Relaxed crystal structures

Bi4GeTe4 (P-3m1), relaxed in r2SCAN+D4:
{"group": "P-3m1", "cell": {"a": 4.392, "c": 17.943}, "sites": [["Ge", "1a", 0, 0, 0], ["Te", "2d", "1/3", "2/3", 0.0911], ["Bi", "2d", "2/3", "1/3", 0.2054], ["Te", "2c", 0, 0, 0.3016], ["Bi", "2d", "1/3", "2/3", 0.4535]]}

Bi4GeTe4 (P-3m1), relaxed in rev-vdW-DF2:
{"group": "P-3m1", "cell": {"a": 4.419, "c": 17.643}, "sites": [["Ge", "1a", 0, 0, 0], ["Te", "2d", "1/3", "2/3", 0.0926], ["Bi", "2d", "2/3", "1/3", 0.2088], ["Te", "2c", 0, 0, 0.308], ["Bi", "2d", "1/3", "2/3", 0.4519]]}

CdGe11Te12 (P3m1), relaxed in r2SCAN+D4:
{"group": "P3m1", "cell": {"a": 8.374, "c": 11.09}, "sites": [["Cd", "1a", 0, 0, 1.0088], ["Ge", "3d", 0.5021, 0.4979, 0.0113], ["Te", "1b", "1/3", "2/3", 0.1402], ["Te", "3d", 0.8287, 0.1713, 0.1396], ["Ge", "1c", "2/3", "1/3", 0.3439], ["Ge", "3d", 0.1675, 0.8325, 0.3427], ["Te", "1a", 0, 0, 0.4711], ["Te", "3d", 0.4984, 0.5016, 0.474], ["Ge", "1b", "1/3", "2/3", 0.6787], ["Ge", "3d", 0.8331, 0.1669, 0.674], ["Te", "1c", "2/3", "1/3", 0.8055], ["Te", "3d", 0.1636, 0.8364, 0.806]]}

CuGe10SbTe12 (P-3m1), relaxed in r2SCAN+D4:
{"group": "P-3m1", "cell": {"a": 4.2, "c": 42.531}, "sites": [["Cu", "1a", 0, 0, 0], ["Te", "2d", "1/3", "2/3", 0.0358], ["Ge", "2d", "2/3", "1/3", 0.0725], ["Te", "2c", 0, 0, 0.1184], ["Ge", "2d", "1/3", "2/3", 0.1539], ["Te", "2d", "2/3", "1/3", 0.2039], ["Ge", "2c", 0, 0, 0.2389], ["Te", "2d", "1/3", "2/3", 0.2892], ["Ge", "2d", "2/3", "1/3", 0.3244], ["Te", "2c", 0, 0, 0.3744], ["Ge", "2d", "1/3", "2/3", 0.4099], ["Te", "2d", "2/3", "1/3", 0.4561], ["Sb", "1b", 0, 0, 0.5]]}

Bi4Sb2Te3 (P-3m1), relaxed in r2SCAN+D4:
{"group": "P-3m1", "cell": {"a": 4.421, "c": 18.196}, "sites": [["Te", "1a", 0, 0, 0], ["Bi", "2d", "1/3", "2/3", 0.111], ["Te", "2d", "2/3", "1/3", 0.2048], ["Bi", "2c", 0, 0, 0.3515], ["Sb", "2d", "1/3", "2/3", 0.4374]]}

Sb4As2Te3 (P-3m1), relaxed in r2SCAN+D4:
{"group": "P-3m1", "cell": {"a": 4.172, "c": 17.663}, "sites": [["Te", "1a", 0, 0, 0], ["Sb", "2d", "1/3", "2/3", 0.1148], ["Te", "2d", "2/3", "1/3", 0.2139], ["Sb", "2c", 0, 0, 0.3653], ["As", "2d", "1/3", "2/3", 0.4412]]}

Sb4As2Te2Se (P-3m1), relaxed in r2SCAN+rVV10:
{"group": "P-3m1", "cell": {"a": 4.116, "c": 17.669}, "sites": [["Se", "1a", 0, 0, 0], ["Sb", "2d", "1/3", "2/3", 0.103], ["Te", "2d", "2/3", "1/3", 0.2031], ["Sb", "2c", 0, 0, 0.3632], ["As", "2d", "1/3", "2/3", 0.4407]]}

Sb5AsTe3 (P3m1), relaxed in r2SCAN+rVV10:
{"group": "P3m1", "cell": {"a": 4.243, "c": 17.661}, "sites": [["Te", "1a", 0, 0, 0], ["Sb", "1b", "1/3", "2/3", 0.1124], ["Te", "1c", "2/3", "1/3", 0.2103], ["Sb", "1a", 0, 0, 0.3515], ["As", "1b", "1/3", "2/3", 0.426], ["Sb", "1c", "2/3", "1/3", 0.5488], ["Sb", "1a", 0, 0, 0.6364], ["Te", "1b", "1/3", "2/3", 0.7896], ["Sb", "1c", "2/3", "1/3", 0.8868]]}

Ti2SiTe6 (P-31m), relaxed in r2SCAN+rVV10:
{"group": "P-31m", "cell": {"a": 6.719, "c": 6.39}, "sites": [["Si", "1a", 0, 0, 0], ["Ti", "2c", "1/3", "2/3", 0], ["Te", "6k", 0.3313, 0, 0.2515]]}

Sb3AsTe2 (P-3m1), relaxed in r2SCAN+rVV10:
{"group": "P-3m1", "cell": {"a": 8.418, "c": 17.653}, "sites": [["Te", "1a", 0, 0, 0], ["Te", "3e", 0.5, 0, 0], ["Sb", "2d", "2/3", "1/3", 0.1143], ["Sb", "6i", 0.1664, 0.8336, 0.1137], ["Te", "2d", "1/3", "2/3", 0.2111], ["Te", "6i", 0.8336, 0.1664, 0.2127], ["Sb", "2c", 0, 0, 0.3602], ["Sb", "6i", 0.4948, 0.5052, 0.3605], ["Sb", "2d", "2/3", "1/3", 0.4458], ["As", "6i", 0.167, 0.833, 0.4367]]}

Sb3AsTe2 (P-3m1), relaxed in r2SCAN+D4:
{"group": "P-3m1", "cell": {"a": 8.414, "c": 17.782}, "sites": [["Te", "1a", 0, 0, 0], ["Te", "3e", 0.5, 0, 0], ["Sb", "2d", "2/3", "1/3", 0.1135], ["Sb", "6i", 0.1665, 0.8335, 0.113], ["Te", "2d", "1/3", "2/3", 0.2096], ["Te", "6i", 0.8335, 0.1665, 0.2111], ["Sb", "2c", 0, 0, 0.3607], ["Sb", "6i", 0.4948, 0.5052, 0.361], ["Sb", "2d", "2/3", "1/3", 0.4456], ["As", "6i", 0.167, 0.833, 0.4365]]}

Sb3AsTe2 (P3m1), relaxed in r2SCAN+D4:
{"group": "P3m1", "cell": {"a": 4.203, "c": 35.644}, "sites": [["Te", "1a", 0, 0, 0], ["Sb", "1b", "1/3", "2/3", 0.0486], ["Te", "1c", "2/3", "1/3", 0.1052], ["Sb", "1a", 0, 0, 0.1615], ["Te", "1b", "1/3", "2/3", 0.21], ["Te", "1c", "2/3", "1/3", 0.2975], ["Sb", "1a", 0, 0, 0.3458], ["Te", "1b", "1/3", "2/3", 0.4026], ["Sb", "1c", "2/3", "1/3", 0.4588], ["Te", "1a", 0, 0, 0.5078], ["Sb", "1b", "1/3", "2/3", 0.5805], ["As", "1c", "2/3", "1/3", 0.6179], ["Sb", "1a", 0, 0, 0.6785], ["As", "1b", "1/3", "2/3", 0.7156], ["Sb", "1c", "2/3", "1/3", 0.7764], ["As", "1a", 0, 0, 0.8135], ["Sb", "1b", "1/3", "2/3", 0.8758], ["Sb", "1c", "2/3", "1/3", 0.9196]]}
